Relaxed structures: ZnTe/ZnSe on ZnSe0.5Te0.5(001)

Each layer is strained to the substrate's lattice, and an alloy is one quasirandom cell.

A superlattice of the two layers (6 Se, 6 Te and 12 Zn atoms), relaxed in r2SCAN:
24
Lattice="4.1486 0 0 0 4.1486 0 0 0 35.0841" pbc="T T T"
Zn 0 0 0.75
Te 2.074 0 2.323
Zn 2.074 2.074 3.901
Te 0 2.074 5.481
Zn 0 0 7.062
Te 2.074 0 8.643
Zn 2.074 2.074 10.223
Te 0 2.074 11.803
Zn 0 0 13.382
Te 2.074 0 14.958
Zn 2.074 2.074 16.535
Te 0 2.074 18.109
Zn 0 0 19.686
Se 2.074 0 21.042
Zn 2.074 2.074 22.387
Se 0 2.074 23.727
Zn 0 0 25.069
Se 2.074 0 26.41
Zn 2.074 2.074 27.753
Se 0 2.074 29.095
Zn 0 0 30.438
Se 2.074 0 31.783
Zn 2.074 2.074 33.128
Se 0 2.074 34.476
